Relaxed point defects in Hf2SnIn4 (P4/mbm)

Each is one defect in a periodic cell, named by the atoms that it adds and removes. Nearby atoms may have rearranged, and its site needn't be the most stable one. Unless it was free, the lattice is the bulk crystal's, which may come from another functional.

One interstitial H atom (HHf12In24Sn6), relaxed in PBEsol with the lattice free:
43
Lattice="0 0 9.0894 10.2446 -0.0244 0 -0.0244 10.2446 0" pbc="T T T"
Hf 3.318 1.803 1.509
Hf 8.422 3.295 1.511
Hf 1.782 6.925 1.511
Hf 6.905 8.436 1.509
In 8.127 0.66 3.021
In 0.669 2.116 3.028
In 5.787 3 3.021
In 3.006 4.449 3.026
Sn 10.229 5.103 3.028
In 7.218 5.787 3.028
In 4.431 7.215 3.021
In 9.551 8.124 3.026
In 2.073 9.574 3.021
Sn 5.088 10.23 3.025
Hf 3.319 1.799 4.54
Hf 8.429 3.302 4.54
Hf 1.784 6.927 4.54
Hf 6.901 8.437 4.54
In 8.127 0.66 6.058
In 0.669 2.116 6.051
In 5.787 3 6.058
In 3.006 4.449 6.053
Sn 10.229 5.103 6.052
In 7.218 5.787 6.051
In 4.431 7.215 6.058
In 9.551 8.124 6.053
In 2.073 9.574 6.058
Sn 5.088 10.23 6.054
Hf 3.318 1.803 7.57
Hf 8.422 3.295 7.568
Hf 1.782 6.925 7.568
Hf 6.905 8.436 7.57
Sn 5.187 0.06 9.084
In 8.366 0.476 9.084
In 0.682 2.102 9.084
H 7.529 2.402 9.084
In 5.602 3.24 9.084
In 2.912 4.47 9.084
Sn 10.209 5.082 9.084
In 7.204 5.8 9.084
In 4.427 7.25 9.084
In 9.572 8.03 9.084
In 2.107 9.57 9.084
